Relaxed surfaces of Ni5O8 (R-3m)

Miller indices refer to the conventional cell with roughly a = 5.7 Å, c = 14.6 Å. A slab's termination, or an adsorbate's site, needn't be the most stable one. Unless it was free, the lattice is the bulk crystal's, which may come from another functional.

A (0001) slab (20 Ni and 32 O atoms), relaxed in r2SCAN:
52
Lattice="5.6402 0 0 0 9.7691 0 0 0 23.517" pbc="T T F"
Ni 0 0.012 7.189
O 1.327 0.776 8.326
O 4.313 0.776 8.326
O 0 8.252 8.344
O 0 3.263 8.419
O 2.82 3.328 8.428
O 1.466 5.671 8.443
O 4.174 5.671 8.443
O 2.82 8.15 8.408
Ni 0 1.655 9.368
Ni 2.82 1.659 9.402
Ni 1.421 4.084 9.358
Ni 4.22 4.084 9.358
Ni 0 6.491 9.427
Ni 2.82 6.5 9.355
Ni 1.421 8.958 9.368
Ni 4.219 8.958 9.368
O 0 0.009 10.303
O 2.82 4.892 10.31
O 1.29 2.49 10.379
O 4.351 2.49 10.379
O 0 4.752 10.4
O 1.511 7.422 10.378
O 4.13 7.422 10.378
O 2.82 9.663 10.351
Ni 0 3.271 11.752
Ni 2.82 8.127 11.765
O 1.31 3.975 13.139
O 4.331 3.975 13.139
O 2.82 6.646 13.117
O 1.531 8.907 13.138
O 4.11 8.907 13.138
O 2.82 1.62 13.214
O 0 1.735 13.166
O 0 6.505 13.206
Ni 1.399 2.44 14.149
Ni 4.241 2.44 14.149
Ni 2.82 4.906 14.09
Ni 0 9.738 14.115
Ni 2.82 9.742 14.149
Ni 0 4.897 14.161
Ni 1.399 7.314 14.159
Ni 4.241 7.314 14.159
O 0 3.248 15.109
O 1.354 5.726 15.074
O 4.286 5.726 15.074
O 0 8.07 15.089
O 2.82 8.134 15.098
O 1.493 0.852 15.191
O 4.147 0.852 15.191
O 2.82 3.145 15.173
Ni 2.82 1.616 16.328

A (0001) slab with CO2H added as an adsorbate (1 C, 1 H, 40 Ni and 66 O atoms, net moment 1 μB), relaxed in r2SCAN with the first 54 atoms held:
108
Lattice="5.6402 9.7691 0 -5.6402 9.7691 0 0 0 23.517" pbc="T T F"
Ni 0 0.012 5.939
Ni 0 9.782 5.939
O 0 8.252 7.094
O -4.313 10.545 7.076
O -1.327 10.545 7.076
O 1.327 10.545 7.076
O 4.313 10.545 7.076
O 0 18.021 7.094
O 0 3.263 7.169
O -1.466 5.671 7.193
O 1.466 5.671 7.193
O -2.82 8.15 7.158
O 2.82 8.15 7.158
O 0 13.032 7.169
O -2.82 13.097 7.178
O 2.82 13.097 7.178
O -1.466 15.44 7.193
O 1.466 15.44 7.193
Ni 0 1.655 8.118
Ni -1.421 4.084 8.108
Ni 1.421 4.084 8.108
Ni -2.82 6.5 8.105
Ni 2.82 6.5 8.105
Ni -4.219 8.958 8.118
Ni -1.421 8.958 8.118
Ni 1.421 8.958 8.118
Ni 4.219 8.958 8.118
Ni 0 11.424 8.118
Ni -1.421 13.853 8.108
Ni 1.421 13.853 8.108
Ni 0 6.491 8.177
Ni -2.82 11.428 8.152
Ni 2.82 11.428 8.152
Ni 0 16.26 8.177
O 0 0.009 9.053
O -1.29 2.49 9.129
O 1.29 2.49 9.129
O -2.82 4.892 9.06
O 2.82 4.892 9.06
O -4.13 7.422 9.128
O -1.511 7.422 9.128
O 1.511 7.422 9.128
O 4.13 7.422 9.128
O -2.82 9.663 9.101
O 2.82 9.663 9.101
O 0 9.778 9.053
O -1.29 12.259 9.129
O 1.29 12.259 9.129
O 0 4.752 9.15
O 0 14.521 9.15
Ni 0 3.271 10.502
Ni -2.82 8.127 10.515
Ni 2.82 8.127 10.515
Ni 0 13.04 10.502
O 2.784 6.641 11.833
O 0.008 1.789 11.901
O -1.281 4.028 11.934
O -1.497 8.847 11.894
O -4.092 8.876 11.899
O 1.53 8.906 11.874
O 4.109 8.904 11.864
O 2.825 11.427 11.943
O -2.838 11.554 11.906
O -0.014 11.56 11.883
O -1.41 13.798 11.939
O 1.27 13.786 11.899
O -0.146 16.197 11.887
O 1.358 4.049 11.964
O -0.004 6.502 11.979
O -2.788 6.66 11.954
Ni -2.806 9.793 12.825
Ni 0.007 9.755 12.823
Ni 0.004 19.51 12.825
Ni -1.394 2.465 12.903
Ni 1.416 2.461 12.928
Ni -2.833 4.921 12.89
Ni 2.811 4.901 12.854
Ni 1.424 7.329 12.898
Ni 4.208 7.309 12.875
Ni 2.823 9.767 12.869
Ni -1.427 12.236 12.908
Ni 1.387 12.236 12.889
Ni -0.049 14.667 12.912
Ni 1.354 17.064 12.891
Ni 0.026 4.899 12.962
Ni -1.344 7.309 12.956
O 1.447 5.727 13.831
O 2.816 8.162 13.827
O -1.454 10.656 13.835
O -1.46 15.483 13.807
O 1.289 15.487 13.833
O -0.05 17.822 13.802
O -0.005 3.259 13.896
O -1.322 5.731 13.92
O 0.06 8.087 13.856
O -4.174 10.649 13.862
O 1.493 10.643 13.903
O 4.144 10.64 13.909
O 2.813 12.926 13.926
O -0.002 13.02 13.869
O -2.822 12.826 14.016
O -2.596 8.176 14.188
Ni -2.8 11.094 15.139
Ni 2.811 11.383 15.067
H -1.58 6.605 15.445
C -2.338 8.328 15.467
O -1.812 7.32 16.1
O -2.601 9.383 16.08

A (0001) slab with CO2H added as an adsorbate (1 C, 1 H, 40 Ni and 66 O atoms, net moment 1 μB), relaxed in r2SCAN with the first 54 atoms held:
108
Lattice="5.6402 9.7691 0 -5.6402 9.7691 0 0 0 23.517" pbc="T T F"
Ni 0 0.012 5.939
Ni 0 9.782 5.939
O 0 8.252 7.094
O -4.313 10.545 7.076
O -1.327 10.545 7.076
O 1.327 10.545 7.076
O 4.313 10.545 7.076
O 0 18.021 7.094
O 0 3.263 7.169
O -1.466 5.671 7.193
O 1.466 5.671 7.193
O -2.82 8.15 7.158
O 2.82 8.15 7.158
O 0 13.032 7.169
O -2.82 13.097 7.178
O 2.82 13.097 7.178
O -1.466 15.44 7.193
O 1.466 15.44 7.193
Ni 0 1.655 8.118
Ni -1.421 4.084 8.108
Ni 1.421 4.084 8.108
Ni -2.82 6.5 8.105
Ni 2.82 6.5 8.105
Ni -4.219 8.958 8.118
Ni -1.421 8.958 8.118
Ni 1.421 8.958 8.118
Ni 4.219 8.958 8.118
Ni 0 11.424 8.118
Ni -1.421 13.853 8.108
Ni 1.421 13.853 8.108
Ni 0 6.491 8.177
Ni -2.82 11.428 8.152
Ni 2.82 11.428 8.152
Ni 0 16.26 8.177
O 0 0.009 9.053
O -1.29 2.49 9.129
O 1.29 2.49 9.129
O -2.82 4.892 9.06
O 2.82 4.892 9.06
O -4.13 7.422 9.128
O -1.511 7.422 9.128
O 1.511 7.422 9.128
O 4.13 7.422 9.128
O -2.82 9.663 9.101
O 2.82 9.663 9.101
O 0 9.778 9.053
O -1.29 12.259 9.129
O 1.29 12.259 9.129
O 0 4.752 9.15
O 0 14.521 9.15
Ni 0 3.271 10.502
Ni -2.82 8.127 10.515
Ni 2.82 8.127 10.515
Ni 0 13.04 10.502
O 2.816 6.647 11.84
O 4.1 8.885 11.842
O 0.009 1.735 11.851
O -1.291 4.015 11.866
O 1.367 4.095 11.863
O -2.822 6.641 11.876
O -4.108 8.901 11.878
O -1.481 8.872 11.879
O 1.506 8.908 11.896
O 2.788 11.404 11.931
O 1.259 13.754 11.915
O 0.005 6.518 11.955
O -2.842 11.353 12.02
O -0.034 11.509 11.971
O -1.4 13.742 11.959
O -0.021 16.255 11.954
Ni 0.001 19.516 12.718
Ni -1.402 2.447 12.839
Ni 2.802 4.881 12.83
Ni 1.4 2.424 12.875
Ni -2.829 4.902 12.863
Ni 0.015 4.901 12.886
Ni -1.396 7.308 12.915
Ni 1.409 7.322 12.896
Ni 4.223 7.318 12.885
Ni -2.82 9.742 12.917
Ni -0.013 9.738 12.897
Ni 2.822 9.763 12.871
Ni 1.396 12.209 12.932
Ni -0.036 14.653 12.929
Ni 1.39 17.08 12.9
Ni -1.443 12.191 12.979
O -0.004 3.25 13.799
O -1.338 5.714 13.829
O 1.432 5.704 13.789
O 2.828 8.149 13.825
O 4.192 10.61 13.801
O -1.457 15.476 13.802
O 1.319 15.493 13.829
O -0.01 17.872 13.793
O -2.836 8.13 13.852
O 0.013 8.051 13.852
O 2.844 12.902 13.892
O -0.017 13.022 13.898
O -1.588 10.631 14.021
O 1.581 10.654 13.971
O -2.888 12.821 13.985
Ni -3.166 11.141 14.985
Ni 3.063 11.389 15.162
O -4.88 11.031 15.785
C 0.042 2.173 16.29
O -1.216 2.148 16.41
O 0.699 3.217 16.794
H 0.053 3.892 17.042

A (0001) slab (40 Ni and 64 O atoms), relaxed in r2SCAN with the first 54 atoms held:
104
Lattice="5.6402 9.7691 0 -5.6402 9.7691 0 0 0 23.517" pbc="T T F"
Ni 0 0.012 5.939
Ni 0 9.782 5.939
O 0 8.252 7.094
O -4.313 10.545 7.076
O -1.327 10.545 7.076
O 1.327 10.545 7.076
O 4.313 10.545 7.076
O 0 18.021 7.094
O 0 3.263 7.169
O -1.466 5.671 7.193
O 1.466 5.671 7.193
O -2.82 8.15 7.158
O 2.82 8.15 7.158
O 0 13.032 7.169
O -2.82 13.097 7.178
O 2.82 13.097 7.178
O -1.466 15.44 7.193
O 1.466 15.44 7.193
Ni 0 1.655 8.118
Ni -1.421 4.084 8.108
Ni 1.421 4.084 8.108
Ni -2.82 6.5 8.105
Ni 2.82 6.5 8.105
Ni -4.219 8.958 8.118
Ni -1.421 8.958 8.118
Ni 1.421 8.958 8.118
Ni 4.219 8.958 8.118
Ni 0 11.424 8.118
Ni -1.421 13.853 8.108
Ni 1.421 13.853 8.108
Ni 0 6.491 8.177
Ni -2.82 11.428 8.152
Ni 2.82 11.428 8.152
Ni 0 16.26 8.177
O 0 0.009 9.053
O -1.29 2.49 9.129
O 1.29 2.49 9.129
O -2.82 4.892 9.06
O 2.82 4.892 9.06
O -4.13 7.422 9.128
O -1.511 7.422 9.128
O 1.511 7.422 9.128
O 4.13 7.422 9.128
O -2.82 9.663 9.101
O 2.82 9.663 9.101
O 0 9.778 9.053
O -1.29 12.259 9.129
O 1.29 12.259 9.129
O 0 4.752 9.15
O 0 14.521 9.15
Ni 0 3.271 10.502
Ni -2.82 8.127 10.515
Ni 2.82 8.127 10.515
Ni 0 13.04 10.502
O -0.004 1.735 11.914
O -1.313 3.976 11.89
O 1.306 3.974 11.891
O -2.824 6.644 11.867
O 2.816 6.646 11.865
O -4.114 8.906 11.886
O -1.534 8.906 11.887
O 1.526 8.907 11.887
O 4.106 8.907 11.887
O -0.004 11.504 11.915
O -1.313 13.744 11.89
O 1.306 13.745 11.891
O -0.004 6.504 11.956
O -2.824 11.388 11.963
O 2.815 11.389 11.963
O -0.004 16.273 11.956
Ni -2.824 4.906 12.842
Ni 2.816 4.905 12.834
Ni -1.403 2.44 12.898
Ni 1.395 2.438 12.899
Ni -0.004 4.897 12.912
Ni -1.403 7.313 12.909
Ni 1.396 7.314 12.907
Ni -2.824 9.741 12.897
Ni -0.004 9.738 12.864
Ni 2.816 9.743 12.898
Ni -1.404 12.208 12.899
Ni 1.394 12.209 12.899
Ni -0.004 14.666 12.912
Ni -1.404 17.083 12.908
Ni 1.395 17.082 12.908
Ni -0.004 19.507 12.863
O -1.358 5.726 13.825
O 1.351 5.726 13.822
O -2.824 8.133 13.847
O -0.004 8.069 13.838
O 2.816 8.134 13.847
O -1.36 15.495 13.822
O 1.349 15.495 13.825
O -0.004 17.838 13.838
O -0.004 3.247 13.858
O -4.153 10.618 13.94
O -1.497 10.619 13.94
O 1.488 10.621 13.94
O 4.143 10.621 13.94
O -2.825 12.911 13.925
O 2.816 12.913 13.924
O -0.005 13.016 13.859
Ni -2.825 11.379 15.077
Ni 2.816 11.383 15.078

A (0001) slab with CO2H added as an adsorbate (1 C, 1 H, 40 Ni and 66 O atoms, net moment 1 μB), relaxed in r2SCAN with the first 54 atoms held:
108
Lattice="5.6402 9.7691 0 -5.6402 9.7691 0 0 0 23.517" pbc="T T F"
Ni 0 0.012 5.939
Ni 0 9.782 5.939
O 0 8.252 7.094
O -4.313 10.545 7.076
O -1.327 10.545 7.076
O 1.327 10.545 7.076
O 4.313 10.545 7.076
O 0 18.021 7.094
O 0 3.263 7.169
O -1.466 5.671 7.193
O 1.466 5.671 7.193
O -2.82 8.15 7.158
O 2.82 8.15 7.158
O 0 13.032 7.169
O -2.82 13.097 7.178
O 2.82 13.097 7.178
O -1.466 15.44 7.193
O 1.466 15.44 7.193
Ni 0 1.655 8.118
Ni -1.421 4.084 8.108
Ni 1.421 4.084 8.108
Ni -2.82 6.5 8.105
Ni 2.82 6.5 8.105
Ni -4.219 8.958 8.118
Ni -1.421 8.958 8.118
Ni 1.421 8.958 8.118
Ni 4.219 8.958 8.118
Ni 0 11.424 8.118
Ni -1.421 13.853 8.108
Ni 1.421 13.853 8.108
Ni 0 6.491 8.177
Ni -2.82 11.428 8.152
Ni 2.82 11.428 8.152
Ni 0 16.26 8.177
O 0 0.009 9.053
O -1.29 2.49 9.129
O 1.29 2.49 9.129
O -2.82 4.892 9.06
O 2.82 4.892 9.06
O -4.13 7.422 9.128
O -1.511 7.422 9.128
O 1.511 7.422 9.128
O 4.13 7.422 9.128
O -2.82 9.663 9.101
O 2.82 9.663 9.101
O 0 9.778 9.053
O -1.29 12.259 9.129
O 1.29 12.259 9.129
O 0 4.752 9.15
O 0 14.521 9.15
Ni 0 3.271 10.502
Ni -2.82 8.127 10.515
Ni 2.82 8.127 10.515
Ni 0 13.04 10.502
O -0.003 1.723 11.822
O -1.34 4.005 11.823
O 1.278 3.979 11.916
O 2.791 6.626 11.875
O -2.808 6.656 11.873
O -4.103 8.889 11.869
O 1.523 8.882 11.863
O 4.089 8.891 11.886
O -1.485 8.959 11.946
O 2.735 11.348 11.923
O -1.324 13.719 11.91
O 1.287 13.704 11.926
O -0.02 6.506 11.96
O -2.847 11.394 11.974
O -0.049 11.441 11.981
O -0.013 16.246 11.961
Ni 4.185 12.18 12.748
Ni 2.799 14.657 12.836
Ni -0.02 19.493 12.814
Ni 1.362 2.414 12.892
Ni -0.044 4.903 12.906
Ni 2.792 4.886 12.87
Ni -1.417 7.333 12.914
Ni 1.391 7.317 12.901
Ni -0.024 9.747 12.881
Ni 2.778 9.741 12.911
Ni -2.845 9.755 12.915
Ni -1.446 12.195 12.947
Ni -0.018 14.637 12.931
Ni -1.417 17.067 12.907
Ni 1.385 17.071 12.907
Ni 1.375 12.15 12.953
O -1.387 5.739 13.817
O 1.314 5.729 13.831
O 0.002 8.145 13.819
O 2.803 8.121 13.843
O 1.381 10.517 13.85
O 4.168 10.653 13.845
O -1.376 15.481 13.832
O 1.341 15.483 13.828
O -0.016 17.826 13.822
O -0.124 3.195 13.85
O -2.839 8.137 13.852
O -4.193 10.593 13.884
O -2.877 12.889 13.931
O 2.874 12.886 13.875
O -0.029 12.994 13.894
O -1.597 10.649 14
Ni -2.98 11.377 15.209
Ni 4.182 12.13 15.165
O -0.557 2.057 16.774
O -3.935 11.7 16.798
C 0.571 1.985 17.328
H 0.553 1.97 18.426

A (0001) slab with CO2H added as an adsorbate (1 C, 1 H, 40 Ni and 66 O atoms, net moment 1 μB), relaxed in r2SCAN with the first 54 atoms held:
108
Lattice="5.6402 9.7691 0 -5.6402 9.7691 0 0 0 23.517" pbc="T T F"
Ni 0 0.012 5.939
Ni 0 9.782 5.939
O 0 8.252 7.094
O -4.313 10.545 7.076
O -1.327 10.545 7.076
O 1.327 10.545 7.076
O 4.313 10.545 7.076
O 0 18.021 7.094
O 0 3.263 7.169
O -1.466 5.671 7.193
O 1.466 5.671 7.193
O -2.82 8.15 7.158
O 2.82 8.15 7.158
O 0 13.032 7.169
O -2.82 13.097 7.178
O 2.82 13.097 7.178
O -1.466 15.44 7.193
O 1.466 15.44 7.193
Ni 0 1.655 8.118
Ni -1.421 4.084 8.108
Ni 1.421 4.084 8.108
Ni -2.82 6.5 8.105
Ni 2.82 6.5 8.105
Ni -4.219 8.958 8.118
Ni -1.421 8.958 8.118
Ni 1.421 8.958 8.118
Ni 4.219 8.958 8.118
Ni 0 11.424 8.118
Ni -1.421 13.853 8.108
Ni 1.421 13.853 8.108
Ni 0 6.491 8.177
Ni -2.82 11.428 8.152
Ni 2.82 11.428 8.152
Ni 0 16.26 8.177
O 0 0.009 9.053
O -1.29 2.49 9.129
O 1.29 2.49 9.129
O -2.82 4.892 9.06
O 2.82 4.892 9.06
O -4.13 7.422 9.128
O -1.511 7.422 9.128
O 1.511 7.422 9.128
O 4.13 7.422 9.128
O -2.82 9.663 9.101
O 2.82 9.663 9.101
O 0 9.778 9.053
O -1.29 12.259 9.129
O 1.29 12.259 9.129
O 0 4.752 9.15
O 0 14.521 9.15
Ni 0 3.271 10.502
Ni -2.82 8.127 10.515
Ni 2.82 8.127 10.515
Ni 0 13.04 10.502
O 0.023 1.755 11.833
O 1.32 4.033 11.849
O -2.787 6.628 11.849
O 2.808 6.646 11.881
O -4.095 8.888 11.89
O -1.526 8.872 11.864
O 1.462 8.922 11.943
O 4.097 8.879 11.864
O 2.719 11.312 11.928
O -2.735 11.357 11.922
O -1.255 13.72 11.931
O 1.393 13.726 11.938
O -1.316 4.016 11.973
O 0.005 6.495 11.97
O 0.038 11.442 11.966
O 0.031 16.24 11.954
Ni -2.785 4.865 12.848
Ni -4.181 12.201 12.769
Ni 0.018 19.502 12.818
Ni -1.386 2.406 12.886
Ni 0.042 4.896 12.937
Ni -4.208 7.299 12.892
Ni -1.403 7.312 12.896
Ni 1.412 7.318 12.922
Ni 0.017 9.739 12.872
Ni 2.823 9.736 12.903
Ni -2.781 9.753 12.909
Ni 1.442 12.167 12.949
Ni 0.046 14.629 12.929
Ni -2.79 14.662 12.858
Ni -1.376 17.065 12.903
Ni -1.367 12.155 12.951
O -1.399 5.707 13.821
O 1.381 5.739 13.847
O -2.806 8.124 13.836
O -0.018 8.133 13.821
O -1.38 10.524 13.841
O -1.308 15.479 13.829
O 1.47 15.453 13.797
O 0.03 17.815 13.814
O 0.207 3.235 13.915
O 2.844 8.111 13.855
O 4.169 10.568 13.853
O -4.156 10.672 13.851
O -2.835 12.902 13.881
O 2.843 12.855 13.936
O 0.032 12.999 13.899
O 1.575 10.627 13.992
Ni 2.989 11.349 15.204
Ni -4.122 12.179 15.186
O 0.596 2.069 16.781
O 3.975 11.673 16.772
C -0.537 1.967 17.316
H -0.534 1.932 18.414

A (0001) slab (40 Ni and 64 O atoms), relaxed in r2SCAN with the first 54 atoms held:
104
Lattice="5.6402 9.7691 0 -5.6402 9.7691 0 0 0 23.517" pbc="T T F"
Ni 0 0.012 5.939
Ni 0 9.782 5.939
O 0 8.252 7.094
O -4.313 10.545 7.076
O -1.327 10.545 7.076
O 1.327 10.545 7.076
O 4.313 10.545 7.076
O 0 18.021 7.094
O 0 3.263 7.169
O -1.466 5.671 7.193
O 1.466 5.671 7.193
O -2.82 8.15 7.158
O 2.82 8.15 7.158
O 0 13.032 7.169
O -2.82 13.097 7.178
O 2.82 13.097 7.178
O -1.466 15.44 7.193
O 1.466 15.44 7.193
Ni 0 1.655 8.118
Ni -1.421 4.084 8.108
Ni 1.421 4.084 8.108
Ni -2.82 6.5 8.105
Ni 2.82 6.5 8.105
Ni -4.219 8.958 8.118
Ni -1.421 8.958 8.118
Ni 1.421 8.958 8.118
Ni 4.219 8.958 8.118
Ni 0 11.424 8.118
Ni -1.421 13.853 8.108
Ni 1.421 13.853 8.108
Ni 0 6.491 8.177
Ni -2.82 11.428 8.152
Ni 2.82 11.428 8.152
Ni 0 16.26 8.177
O 0 0.009 9.053
O -1.29 2.49 9.129
O 1.29 2.49 9.129
O -2.82 4.892 9.06
O 2.82 4.892 9.06
O -4.13 7.422 9.128
O -1.511 7.422 9.128
O 1.511 7.422 9.128
O 4.13 7.422 9.128
O -2.82 9.663 9.101
O 2.82 9.663 9.101
O 0 9.778 9.053
O -1.29 12.259 9.129
O 1.29 12.259 9.129
O 0 4.752 9.15
O 0 14.521 9.15
Ni 0 3.271 10.502
Ni -2.82 8.127 10.515
Ni 2.82 8.127 10.515
Ni 0 13.04 10.502
O 1.303 4.027 11.846
O 0.006 1.748 11.861
O -2.796 6.63 11.858
O 2.849 6.636 11.871
O -4.098 8.89 11.9
O -1.523 8.874 11.888
O 1.525 8.866 11.888
O 4.123 8.889 11.884
O 2.732 11.315 11.93
O -2.754 11.371 11.901
O 0.026 11.529 11.893
O -1.246 13.774 11.903
O 1.416 13.755 11.943
O -1.32 3.998 11.999
O 0.005 6.464 11.976
O 0.048 16.262 11.964
Ni -4.188 12.207 12.758
Ni -2.779 14.68 12.825
Ni 0.016 19.506 12.842
Ni -2.782 4.872 12.861
Ni -4.196 7.313 12.908
Ni -1.393 7.301 12.911
Ni 1.42 7.295 12.914
Ni 0.001 9.724 12.857
Ni 2.815 9.714 12.887
Ni -2.78 9.768 12.915
Ni -1.372 12.188 12.912
Ni 1.42 12.18 12.913
Ni 4.245 12.17 12.918
Ni 0.055 14.65 12.923
Ni -1.364 17.072 12.909
Ni 0.04 4.885 12.96
O -1.401 5.693 13.838
O 1.396 5.715 13.844
O 0.011 8.04 13.842
O -2.812 12.959 13.844
O -1.295 15.486 13.831
O 1.477 15.462 13.814
O 0.038 17.829 13.838
O -2.791 8.137 13.851
O 2.842 8.104 13.851
O -1.44 10.609 13.85
O 1.483 10.588 13.925
O 4.144 10.573 13.925
O -4.157 10.681 13.877
O 0.027 13.012 13.873
O 0.223 3.21 13.981
O 2.824 12.853 13.97
Ni 2.81 11.306 15.085
Ni -4 12.175 15.085
